Relaxed point defects in SnGe2Se6 (I-42d)

Each is one defect in a periodic cell, named by the atoms that it adds and removes. Nearby atoms may have rearranged, and its site needn't be the most stable one. Unless it was free, the lattice is the bulk crystal's, which may come from another functional.

Ge in place of one Se atom (Ge17Se47Sn8, charge -1, atomic moments summing to 0.7 μB), relaxed in r2SCAN:
72
Lattice="0 -12.0369 0 12.0369 0 0 -3.0092 3.0092 14.7549" pbc="T T T"
Sn 6.006 -6.065 0
Sn 0.059 -6.164 0.234
Se 10.439 -10.599 1.241
Se 4.208 -4.733 1.226
Se 10.26 -4.57 1.201
Se 7.681 -1.484 1.242
Se 1.715 -1.42 1.165
Se 4.486 -10.528 1.266
Se 7.552 -7.532 1.385
Se 1.942 -7.992 1.65
Ge 8.965 -6.005 2.517
Ge 9.039 -0.007 2.48
Ge 2.82 0.264 2.48
Ge 3.169 -6.222 2.746
Ge 1.281 -9.824 3.351
Se 4.294 -1.357 3.588
Se 7.639 -10.522 3.672
Se 10.476 -7.48 3.655
Se 1.615 -4.627 3.665
Se 7.526 -4.545 3.74
Se 10.448 -1.517 3.664
Se 4.687 -7.35 4.133
Ge 2.965 -2.944 4.735
Ge 9.119 -9.059 4.828
Ge 8.985 -3.001 4.82
Ge 3.073 -8.948 4.9
Se 10.629 -10.473 5.976
Se 10.392 -4.464 6.035
Se 4.351 -4.37 6.027
Se 1.531 -1.508 5.965
Se 7.619 -1.497 6.031
Se 4.412 -10.544 6.081
Se 7.725 -7.656 6.126
Se 1.818 -7.475 6.351
Sn -0.047 -2.97 7.341
Sn 6.001 -2.958 7.35
Sn 6.021 -9.095 7.401
Sn 0.073 -8.952 7.418
Se 4.569 -7.386 8.625
Se 7.491 -4.601 8.611
Se -1.499 -7.412 8.707
Se 1.442 -4.56 8.667
Se -1.523 -1.38 8.674
Se 4.528 -1.377 8.693
Se 1.458 1.37 8.714
Se 7.509 1.392 8.774
Ge 6.045 -6.009 9.847
Ge -0.028 -5.974 9.878
Ge -0.03 -0.021 9.909
Ge 6.02 -0.032 9.934
Se 1.507 -7.422 10.983
Se 7.571 -7.423 10.99
Se 4.53 -4.599 11.028
Se -1.507 -4.563 11.089
Se 1.483 -1.463 11.055
Se 7.476 -1.505 11.093
Se -1.555 1.363 11.09
Se 4.508 1.392 11.101
Ge 3.035 -6.048 12.186
Ge 8.999 -5.985 12.246
Ge 2.977 -0.038 12.244
Ge 9.003 -0.102 12.277
Se 4.502 -7.49 13.339
Se -1.563 -7.406 13.428
Se 1.556 -4.647 13.383
Se 7.496 1.362 13.371
Se 7.542 -4.615 13.465
Se -1.58 -1.424 13.545
Se 4.467 -1.407 13.475
Se 1.503 1.325 13.485
Sn 9.015 2.934 14.669
Sn 3.003 2.988 14.724

Ge in place of one Se atom (Ge17Se47Sn8, charge -3, atomic moments summing to 0.7 μB), relaxed in r2SCAN:
72
Lattice="0 -12.0369 0 12.0369 0 0 -3.0092 3.0092 14.7549" pbc="T T T"
Sn 5.982 -6.094 0.022
Sn 0.083 -5.954 0.571
Se 9.987 -4.342 0.814
Se 7.74 -1.572 1.132
Se 4.468 -10.576 1.24
Se 4.139 -4.831 1.246
Se 1.687 -1.444 1.202
Se 10.408 -10.616 1.279
Se 7.576 -7.464 1.423
Se 2.027 -8.195 1.708
Ge 9.064 -5.826 2.343
Ge 8.996 -0.067 2.474
Ge 2.877 0.186 2.542
Ge 3.165 -6.375 2.768
Se 10.736 -7.184 3.276
Ge 1.363 -9.907 3.42
Se 4.359 -1.501 3.551
Se 7.596 -10.677 3.696
Se 1.623 -4.719 3.685
Se 10.446 -1.553 3.662
Se 7.568 -4.58 3.762
Se 4.718 -7.381 4.217
Ge 9.183 -8.954 4.595
Ge 3.002 -3.047 4.725
Ge 8.974 -3.007 4.829
Ge 3.109 -8.985 4.984
Se 10.639 -10.446 5.913
Se 1.561 -1.561 5.908
Se 7.724 -7.652 6.11
Se 10.374 -4.477 6.055
Se 4.391 -4.428 6.073
Se 7.616 -1.507 6.067
Se 4.418 -10.543 6.229
Se 1.837 -7.48 6.386
Sn -0.04 -2.98 7.309
Sn 0.039 -8.962 7.359
Sn 6.068 -9.027 7.434
Sn 6.007 -2.97 7.386
Se -1.526 -1.354 8.578
Se -1.502 -7.385 8.667
Se 4.571 -7.396 8.738
Se 1.431 -4.564 8.67
Se 7.489 -4.585 8.688
Se 4.507 -1.387 8.696
Se 1.452 1.399 8.691
Se 7.484 1.389 8.811
Ge -0.065 0.015 9.842
Ge -0.052 -5.971 9.886
Ge 6.042 -5.991 9.928
Ge 5.99 -0.035 9.949
Se 1.5 -7.429 10.967
Se 1.4 -1.462 10.997
Se -1.601 1.411 10.966
Se 7.594 -7.361 11.076
Se 4.504 -4.59 11.092
Se -1.483 -4.543 11.123
Se 7.44 -1.477 11.138
Se 4.445 1.375 11.095
Ge 3.012 -6.07 12.213
Ge 2.886 -0.06 12.208
Ge 9.031 -0.06 12.253
Ge 9 -5.9 12.362
Se 4.471 -7.53 13.349
Se 7.531 1.463 13.295
Se -1.547 -7.4 13.449
Se 1.527 -4.684 13.415
Se 4.375 -1.409 13.44
Se -1.608 -1.373 13.507
Se 1.445 1.322 13.461
Se 7.653 -4.498 13.599
Sn 2.995 2.916 14.738
Sn 9.026 2.964 14.705

Ge in place of one Sn atom (Ge17Se48Sn7, charge -2), relaxed in r2SCAN:
72
Lattice="0 -12.0369 0 12.0369 0 0 -3.0092 3.0092 14.7549" pbc="T T T"
Sn 6.035 -6.023 0.274
Ge -0.009 0.006 0.344
Se 10.129 -10.327 1.126
Se 1.878 -1.661 1.117
Se 7.922 -7.752 1.191
Se 4.137 -4.319 1.192
Se 1.59 -7.444 1.324
Se 10.439 -4.604 1.308
Se 7.6 -1.419 1.349
Se 4.429 -10.603 1.351
Ge 8.982 0.171 2.447
Ge 9.105 -6.179 2.473
Ge 2.942 -5.874 2.479
Ge 3.043 -0.15 2.452
Se 7.633 -4.595 3.55
Se 10.45 -1.421 3.538
Se 1.58 -10.601 3.553
Se 4.414 -7.448 3.567
Se 7.556 -10.543 3.833
Se 10.525 -7.525 3.832
Se 1.525 -4.508 3.823
Se 4.474 -1.488 3.82
Ge 2.994 -9.035 4.687
Ge 9.037 -2.99 4.672
Ge 9.025 -9.024 4.904
Ge 3.004 -2.997 4.905
Se 7.609 -1.583 5.942
Se 4.416 -10.446 5.956
Se 1.607 -7.606 5.975
Se 10.433 -4.409 5.961
Se 10.397 -10.528 6.117
Se 7.655 -7.518 6.116
Se 4.376 -4.498 6.124
Se 1.642 -1.501 6.143
Sn 0.021 -9.059 7.358
Sn 5.989 -8.99 7.353
Sn -0.033 -2.967 7.374
Sn 6.061 -3.042 7.362
Se -1.464 -7.425 8.634
Se 7.468 1.4 8.624
Se 4.529 -7.39 8.691
Se 1.416 -4.639 8.65
Se 7.517 -4.629 8.726
Se -1.503 -1.397 8.742
Se 4.603 -1.398 8.663
Se 1.477 1.377 8.697
Ge -0.024 -6.042 9.903
Ge 6.022 -6.024 9.939
Ge -0.01 0.009 9.947
Ge 6.038 0.021 9.908
Se 1.51 -7.438 11.048
Se 4.506 1.423 11.048
Se 7.482 -7.497 11.096
Se -1.543 -4.681 11.103
Se 4.507 -4.576 11.064
Se 1.509 -1.437 11.069
Se 7.565 -1.34 11.1
Se -1.467 1.485 11.102
Ge 9.05 -6.155 12.327
Ge 2.952 -5.96 12.262
Ge 3.061 -0.05 12.264
Ge 9.008 0.135 12.331
Se 4.448 -7.395 13.404
Se 7.573 -4.628 13.377
Se -1.545 -1.391 13.375
Se 1.56 1.376 13.413
Se 1.542 -4.562 13.484
Se 4.483 -1.444 13.481
Se -1.639 -7.565 13.599
Se 7.656 1.52 13.625
Sn 3.003 -9.023 14.733
Sn 9.036 -3.01 14.694

Ge in place of one Sn atom (Ge17Se48Sn7, charge -1, atomic moments summing to 0.6 μB), relaxed in r2SCAN:
72
Lattice="0 -12.0369 0 12.0369 0 0 -3.0092 3.0092 14.7549" pbc="T T T"
Sn 6.014 -12.033 0.007
Sn 6.016 -6.018 0.094
Ge -0.008 0.006 0.095
Se 10.362 -10.548 1.188
Se 1.66 -1.474 1.183
Se 4.424 -10.561 1.343
Se 7.776 -7.582 1.257
Se 1.596 -7.477 1.321
Se 10.447 -4.555 1.317
Se 4.269 -4.449 1.273
Se 7.603 -1.47 1.339
Ge 9.073 -6.073 2.506
Ge 2.966 -5.958 2.513
Ge 2.985 -0.027 2.475
Ge 9.041 0.032 2.473
Se 1.563 -10.531 3.638
Se 4.423 -7.481 3.649
Se 7.614 -4.55 3.638
Se 10.474 -1.495 3.636
Se 7.61 -10.55 3.71
Se 10.508 -7.52 3.742
Se 4.418 -1.477 3.718
Se 1.532 -4.51 3.751
Ge 3.004 -9.025 4.794
Ge 9.043 -9.033 4.848
Ge 9.031 -3.006 4.785
Ge 2.987 -2.992 4.863
Se 4.417 -10.483 6.01
Se 10.416 -4.452 6.043
Se 7.617 -1.555 6.011
Se 10.42 -10.512 6.079
Se 1.621 -7.572 6.052
Se 7.648 -7.554 6.062
Se 4.387 -4.468 6.077
Se 1.615 -1.518 6.108
Sn 0.005 -9.038 7.374
Sn 6.014 -9.017 7.36
Sn -0.016 -2.995 7.394
Sn 6.028 -3.012 7.376
Se -1.482 -7.417 8.664
Se 4.544 -7.396 8.668
Se 1.449 -4.636 8.689
Se 7.502 -4.621 8.697
Se -1.49 -1.398 8.727
Se 4.563 -1.385 8.689
Se 1.475 1.38 8.683
Se 7.491 1.398 8.661
Ge -0.014 -6.041 9.909
Ge 6.02 -6.018 9.908
Ge -0.002 0.005 9.923
Ge 6.029 0.019 9.908
Se 1.503 -7.475 11.044
Se 7.495 -7.472 11.075
Se -1.52 -4.638 11.094
Se 4.503 -4.594 11.063
Se 1.517 -1.422 11.073
Se 7.54 -1.385 11.086
Se -1.479 1.458 11.087
Se 4.517 1.452 11.053
Ge 2.982 -6.02 12.234
Ge 3.039 0 12.245
Ge 9.023 -6.085 12.278
Ge 9.028 0.064 12.28
Se 4.471 -7.412 13.436
Se 1.534 -4.62 13.441
Se 7.554 -4.626 13.423
Se -1.531 -1.396 13.417
Se 4.489 -1.399 13.449
Se 1.546 1.392 13.442
Se -1.631 -7.511 13.537
Se 7.647 1.487 13.543
Sn 9.031 -3.008 14.729

Sn in place of one Se atom (Ge16Se47Sn9, charge -2), relaxed in r2SCAN:
72
Lattice="0 -12.0369 0 12.0369 0 0 -3.0092 3.0092 14.7549" pbc="T T T"
Sn 5.998 -0.068 -0.001
Sn 0.024 -5.965 0.573
Se 9.907 -4.372 1.054
Se 1.708 -1.543 1.099
Se 10.423 -10.655 1.173
Se 4.462 -10.59 1.273
Se 4.258 -4.734 1.253
Se 7.681 -1.553 1.251
Se 7.503 -7.508 1.409
Se 2.188 -8.091 1.484
Ge 8.884 -5.878 2.462
Ge 9.04 -0.053 2.455
Ge 2.816 0.11 2.477
Ge 3.197 -6.303 2.686
Sn 1.121 -9.814 3.293
Se 4.333 -1.495 3.54
Se 7.682 -10.525 3.646
Se 10.454 -7.397 3.556
Se 1.616 -4.683 3.602
Se 10.443 -1.529 3.685
Se 7.464 -4.546 3.855
Se 4.707 -7.332 4.167
Ge 2.976 -3.034 4.715
Ge 9.142 -9 4.772
Ge 8.962 -3 4.844
Ge 3.091 -8.924 4.953
Se 1.556 -1.551 5.923
Se 10.619 -10.411 5.978
Se 10.388 -4.469 6.04
Se 4.472 -10.504 6.117
Se 7.762 -7.621 6.105
Se 4.35 -4.42 6.066
Se 7.626 -1.48 6.065
Se 1.862 -7.434 6.445
Sn -0.034 -2.98 7.326
Sn 5.99 -2.961 7.35
Sn 6.108 -9.09 7.415
Sn 0.072 -8.895 7.439
Se 7.5 -4.568 8.645
Se -1.53 -1.368 8.607
Se 4.655 -7.393 8.665
Se 1.42 -4.554 8.709
Se 4.529 -1.366 8.676
Se 1.435 1.373 8.691
Se -1.499 -7.386 8.757
Se 7.558 1.379 8.804
Ge 6.096 -5.996 9.91
Ge -0.056 -0.018 9.877
Ge 6.023 -0.031 9.932
Ge -0.048 -5.947 9.958
Se 1.506 -7.433 10.995
Se 4.535 -4.601 11.042
Se 1.447 -1.484 10.995
Se -1.571 1.376 11.033
Se 7.611 -7.373 11.087
Se 7.469 -1.513 11.076
Se 4.475 1.395 11.059
Se -1.495 -4.509 11.16
Ge 3.057 -6.074 12.193
Ge 2.938 -0.052 12.181
Ge 9.031 -0.128 12.25
Ge 8.995 -5.896 12.375
Se 7.51 1.373 13.3
Se 4.491 -7.529 13.363
Se -1.552 -7.429 13.422
Se 1.575 -4.665 13.359
Se 4.435 -1.405 13.403
Se 1.498 1.318 13.445
Se -1.629 -1.461 13.514
Se 7.614 -4.522 13.601
Sn 9.045 2.882 14.632
Sn 2.998 -3.053 14.724

Sn in place of one Se atom (Ge16Se47Sn9, charge -1, atomic moments summing to 0.7 μB), relaxed in r2SCAN:
72
Lattice="0 -12.0369 0 12.0369 0 0 -3.0092 3.0092 14.7549" pbc="T T T"
Sn -0.007 -6.099 0.295
Se 1.687 -1.544 1.114
Se 10.413 -10.666 1.166
Se 10.133 -4.467 1.174
Se 4.434 -10.583 1.309
Se 4.317 -4.64 1.261
Se 7.624 -1.518 1.284
Se 7.54 -7.508 1.376
Se 2.043 -7.865 1.458
Ge 8.921 -5.942 2.504
Ge 9.03 -0.048 2.466
Ge 2.766 0.129 2.478
Ge 3.197 -6.156 2.69
Sn 1.052 -9.77 3.266
Se 10.462 -7.426 3.619
Se 4.29 -1.434 3.586
Se 7.684 -10.528 3.671
Se 1.606 -4.626 3.655
Se 10.442 -1.538 3.664
Se 7.499 -4.522 3.786
Se 4.687 -7.335 4.065
Ge 9.151 -9.041 4.814
Ge 2.958 -2.979 4.769
Ge 3.06 -8.894 4.914
Ge 8.979 -3.001 4.853
Se 10.681 -10.447 5.964
Se 1.538 -1.522 5.991
Se 4.452 -10.483 6.056
Se 7.786 -7.645 6.134
Se 10.389 -4.476 6.057
Se 4.346 -4.401 6.06
Se 7.626 -1.485 6.058
Se 1.854 -7.425 6.435
Sn 6.079 -9.096 7.398
Sn 0.099 -8.92 7.45
Sn -0.045 -2.987 7.361
Sn 5.996 -2.964 7.353
Se 4.623 -7.396 8.639
Se 7.501 -4.587 8.632
Se -1.49 -7.414 8.749
Se 1.431 -4.554 8.728
Se -1.522 -1.376 8.664
Se 4.529 -1.371 8.679
Se 1.459 1.369 8.73
Se 7.544 1.37 8.774
Ge -0.027 -5.979 9.94
Ge 6.075 -6.01 9.876
Ge -0.031 -0.028 9.911
Ge 6.023 -0.031 9.924
Se 1.516 -7.433 11.025
Se 7.576 -7.427 11.038
Se 4.541 -4.602 11.032
Se 1.481 -1.474 11.049
Se -1.512 -4.558 11.126
Se 7.478 -1.526 11.056
Se -1.552 1.357 11.088
Se 4.5 1.403 11.071
Ge 3.056 -6.051 12.204
Ge 9.013 -0.141 12.242
Ge 2.976 -0.029 12.215
Ge 9.002 -5.987 12.292
Se 7.498 1.329 13.324
Se 4.502 -7.489 13.385
Se -1.552 -7.44 13.431
Se 1.565 -4.646 13.374
Se 4.468 -1.41 13.423
Se 7.545 -4.632 13.512
Se -1.598 -1.5 13.492
Se 1.514 1.343 13.453
Sn 9.029 2.866 14.628
Sn 3.001 -3.034 14.73
Sn 2.978 2.995 14.749

Sn in place of one Se atom (Ge16Se47Sn9, charge -3, atomic moments summing to 0.7 μB), loosely relaxed in r2SCAN:
72
Lattice="0 -12.0369 0 12.0369 0 0 -3.0092 3.0092 14.7549" pbc="T T T"
Sn 6.028 -6.08 0
Sn 5.948 -0.089 0.066
Sn 0.029 -5.933 0.614
Se 9.943 -4.258 0.847
Se 10.339 -10.713 1.205
Se 1.647 -1.555 1.162
Se 7.663 -1.643 1.174
Se 4.375 -10.611 1.305
Se 4.331 -4.688 1.283
Se 2.176 -7.976 1.425
Se 7.61 -7.451 1.413
Ge 9.063 -5.775 2.343
Ge 8.956 -0.146 2.474
Ge 2.757 0.093 2.573
Ge 3.218 -6.256 2.673
Sn 1.02 -9.727 3.237
Se 10.795 -7.131 3.222
Se 1.642 -4.674 3.65
Se 4.345 -1.511 3.565
Se 7.59 -10.752 3.707
Se 10.445 -1.587 3.676
Se 7.576 -4.598 3.818
Se 4.696 -7.368 4.121
Ge 9.16 -8.946 4.534
Ge 3.02 -3.051 4.754
Ge 3.01 -8.879 4.945
Ge 8.997 -3.038 4.871
Se 10.8 -10.379 5.792
Se 1.587 -1.58 5.961
Se 4.383 -10.46 6.125
Se 7.772 -7.688 6.147
Se 4.407 -4.458 6.072
Se 10.399 -4.502 6.107
Se 7.643 -1.522 6.09
Se 1.876 -7.384 6.491
Sn 6.063 -9.052 7.402
Sn 0.072 -8.905 7.383
Sn -0.018 -2.999 7.359
Sn 6.009 -2.99 7.384
Se -1.517 -1.343 8.577
Se -1.503 -7.396 8.723
Se 4.598 -7.409 8.75
Se 7.489 -4.587 8.714
Se 4.507 -1.404 8.684
Se 1.454 1.422 8.72
Se 1.429 -4.55 8.775
Se 7.483 1.366 8.784
Ge -0.054 0.015 9.851
Ge 5.985 -0.042 9.939
Ge -0.058 -5.984 9.959
Ge 6.069 -6.022 9.953
Se 1.487 -7.444 11.041
Se 1.415 -1.466 10.988
Se -1.588 1.4 10.989
Se 7.598 -7.384 11.131
Se 4.538 -4.62 11.122
Se 7.457 -1.503 11.082
Se 4.439 1.379 11.077
Se -1.5 -4.543 11.165
Ge 3.032 -6.084 12.248
Ge 9.041 -0.11 12.228
Ge 2.887 -0.048 12.202
Ge 8.997 -5.913 12.407
Se 7.527 1.422 13.241
Se 4.445 -7.545 13.426
Se 1.552 -4.674 13.417
Se 4.399 -1.431 13.363
Se -1.549 -7.436 13.465
Se -1.611 -1.454 13.46
Se 1.449 1.329 13.455
Se 7.643 -4.533 13.655
Sn 9.019 2.885 14.67

Sn in place of one Ge atom (Ge15Se48Sn9, charge -2), loosely relaxed in r2SCAN:
72
Lattice="0 -12.0369 0 12.0369 0 0 -3.0092 3.0092 14.7549" pbc="T T T"
Sn 11.968 -11.987 0.02
Se 4.376 -10.584 1.233
Se 1.637 -7.517 1.326
Se 7.616 -7.488 1.262
Se 10.416 -4.609 1.27
Se 4.389 -4.517 1.306
Se 1.599 -1.426 1.267
Se 10.392 -10.526 1.381
Se 7.614 -1.474 1.365
Ge 3.021 -6.015 2.541
Ge 9.013 -6.05 2.514
Ge 2.999 0.015 2.516
Ge 9.014 0.003 2.59
Se 7.609 -4.512 3.639
Se 1.621 -10.484 3.67
Se 10.405 -7.563 3.677
Se 4.486 -7.498 3.681
Se 1.554 -4.516 3.659
Se 4.394 -1.511 3.67
Se 10.474 -1.513 3.698
Se 7.563 -10.556 3.752
Ge 3.109 -9.05 4.889
Ge 8.936 -8.976 4.93
Ge 9.089 -3.091 4.864
Ge 2.919 -2.961 4.878
Se 1.638 -7.523 5.95
Se 10.453 -10.457 5.991
Se 4.362 -4.47 5.998
Se 7.624 -1.598 5.969
Se 4.476 -10.456 6.129
Se 10.476 -4.517 6.074
Se 1.526 -1.567 6.117
Se 7.566 -7.572 6.168
Sn 0.046 -8.985 7.285
Sn 6.006 -3.034 7.31
Sn -0.069 -3.025 7.668
Sn 6.033 -9.051 7.792
Se 4.271 -7.067 8.547
Se 10.13 -1.156 8.49
Se 7.851 0.971 8.52
Se 1.683 -4.898 8.57
Se 1.518 1.475 8.607
Se -1.404 -7.473 8.725
Se 7.432 -4.596 8.712
Se 4.625 -1.423 8.7
Ge 5.84 -5.94 9.849
Ge 6.244 -0.107 9.835
Ge 0.147 -6.092 9.872
Sn -0.18 0.062 9.882
Se 7.427 -7.425 10.925
Se -1.442 -4.615 10.936
Se 4.66 1.395 10.892
Se 1.558 -1.487 11.02
Se 1.501 -7.5 11.236
Se 4.519 -4.513 11.228
Se 7.522 -1.498 11.283
Se -1.623 1.584 11.349
Ge 8.998 -6.013 12.069
Ge 3.112 -0.011 12.087
Ge 3.018 -6.008 12.293
Ge 8.966 0.028 12.379
Se 7.585 -4.599 13.34
Se 1.65 1.391 13.324
Se -1.627 -7.391 13.383
Se 4.51 -1.403 13.403
Se 4.52 -7.382 13.505
Se 1.52 -4.64 13.512
Se -1.524 -1.333 13.551
Se 7.455 1.371 13.61
Sn -2.973 -3.053 14.743
Sn 2.995 -2.968 14.742
Sn 3.042 2.998 14.744
